Relaxed crystal structures

Tm2ZrN3 (P-3m1), relaxed in r2SCAN:
{"group": "P-3m1", "cell": {"a": 3.318, "c": 8.173}, "sites": [["Tm", "2d", "1/3", "2/3", 0.3319], ["Zr", "1a", 0, 0, 0], ["N", "1b", 0, 0, 0.5], ["N", "2d", "1/3", "2/3", 0.8427]]}

GaAl2N3 (Cc), relaxed in r2SCAN:
{"group": "Cc", "cell": {"a": 5.403, "b": 9.358, "c": 5.404, "beta": 109.48}, "sites": [["Ga", "4a", 0, 0.0844, 0], ["Al", "4a", -0.0006, 0.417, -0.0002], ["Al", "4a", 0, 0.7488, -0.0002], ["N", "4a", 0.3837, 0.083, 0.1286], ["N", "4a", 0.3693, 0.4123, 0.118], ["N", "4a", 0.3716, 0.755, 0.1281]]}

LiSi2N3 (Cmc21), relaxed in LDA:
{"group": "Cmc2_1", "cell": {"a": 9.147, "b": 5.239, "c": 4.744}, "sites": [["Li", "4a", 0, 0.3401, 0], ["Si", "8b", 0.1653, 0.8356, 0.0112], ["N", "8b", 0.1961, 0.859, 0.3744], ["N", "4a", 0, 0.2788, 0.4281]]}

LiSi2N3 (Pbcn), relaxed in r2SCAN:
{"group": "Pbcn", "cell": {"a": 9.26, "b": 5.296, "c": 4.774}, "sites": [["Li", "4c", 0, 0.6588, 0.25], ["Si", "8d", 0.1664, 0.1631, 0.309], ["N", "8d", 0.1998, 0.1379, 0.6702], ["N", "4c", 0, 0.2741, 0.25]]}
